Relaxed crystal structures

Pt4Si (Cmmm), relaxed in LDA:
{"group": "Cmmm", "cell": {"a": 3.924, "b": 9.993, "c": 3.811}, "sites": [["Si", "2a", 0, 0, 0], ["Pt", "4i", 0, 0.3559, 0], ["Pt", "4j", 0, 0.1459, 0.5]]}

Pt2RhSi (Cmcm), relaxed in r2SCAN:
{"group": "Cmcm", "cell": {"a": 3.932, "b": 15.377, "c": 3.971}, "sites": [["Rh", "4c", 0, 0.7501, 0.25], ["Si", "4c", 0, 0.337, 0.25], ["Pt", "4c", 0, 0.5691, 0.25], ["Pt", "4c", 0, 0.9309, 0.25]]}

Pt3Si (Cmcm), relaxed in r2SCAN:
{"group": "Cmcm", "cell": {"a": 3.928, "b": 15.797, "c": 3.975}, "sites": [["Pt", "4c", 0, 0.7498, 0.25], ["Si", "4c", 0, 0.3438, 0.25], ["Pt", "4c", 0, 0.5681, 0.25], ["Pt", "4c", 0, 0.9321, 0.25]]}

NiPt3Si (Pmma), relaxed in r2SCAN:
{"group": "Pmma", "cell": {"a": 3.974, "b": 3.728, "c": 9.798}, "sites": [["Si", "2e", 0.25, 0, 0.2374], ["Pt", "2e", 0.25, 0, 0.8995], ["Ni", "2f", 0.25, 0.5, 0.0932], ["Pt", "2e", 0.25, 0, 0.6095], ["Pt", "2f", 0.25, 0.5, 0.3869]]}

Pt4Si (R-3m), relaxed in r2SCAN:
{"group": "R-3m", "cell": {"a": 5.522, "c": 18.112}, "sites": [["Si", "6c", 0, 0, 0.3349], ["Pt", "6c", 0, 0, 0.0979], ["Pt", "18h", 0.5011, 0.4989, 0.098]]}

Pt4P (R-3m), relaxed in r2SCAN:
{"group": "R-3m", "cell": {"a": 5.702, "c": 16.819}, "sites": [["P", "6c", 0, 0, 0.3357], ["Pt", "6c", 0, 0, 0.0923], ["Pt", "18h", 0.502, 0.498, 0.0971]]}

Pt3AuSi (P4/nmm), relaxed in r2SCAN:
{"group": "P4/nmm", "origin": 2, "cell": {"a": 3.985, "c": 9.972}, "sites": [["Pt", "2a", 0.75, 0.25, 0], ["Si", "2c", 0.25, 0.25, 0.1477], ["Pt", "4f", 0.75, 0.25, 0.2847], ["Au", "2c", 0.25, 0.25, 0.4998]]}

Pt4Si (I41/amd), relaxed in r2SCAN:
{"group": "I4_1/amd", "origin": 2, "cell": {"a": 3.905, "c": 20.252}, "sites": [["Si", "4a", 0, 0.75, 0.125], ["Pt", "8e", 0, 0.25, 0.1969], ["Pt", "8e", 0, 0.25, 0.0529]]}

IrPt7Si2 (Pmm2), relaxed in r2SCAN:
{"group": "Pmm2", "cell": {"a": 3.987, "b": 3.821, "c": 10.078}, "sites": [["Si", "1a", 0, 0, 0], ["Pt", "1c", 0.5, 0, 0.1371], ["Ir", "1b", 0, 0.5, 0.143], ["Pt", "1c", 0.5, 0, 0.8513], ["Pt", "1b", 0, 0.5, 0.8558], ["Si", "1c", 0.5, 0, 0.495], ["Pt", "1a", 0, 0, 0.3522], ["Pt", "1d", 0.5, 0.5, 0.3446], ["Pt", "1a", 0, 0, 0.6397], ["Pt", "1d", 0.5, 0.5, 0.6406]]}

Ir4Si (Cmmm), relaxed in r2SCAN:
{"group": "Cmmm", "cell": {"a": 3.958, "b": 9.501, "c": 3.883}, "sites": [["Si", "2a", 0, 0, 0], ["Ir", "4i", 0, 0.357, 0], ["Ir", "4j", 0, 0.1542, 0.5]]}
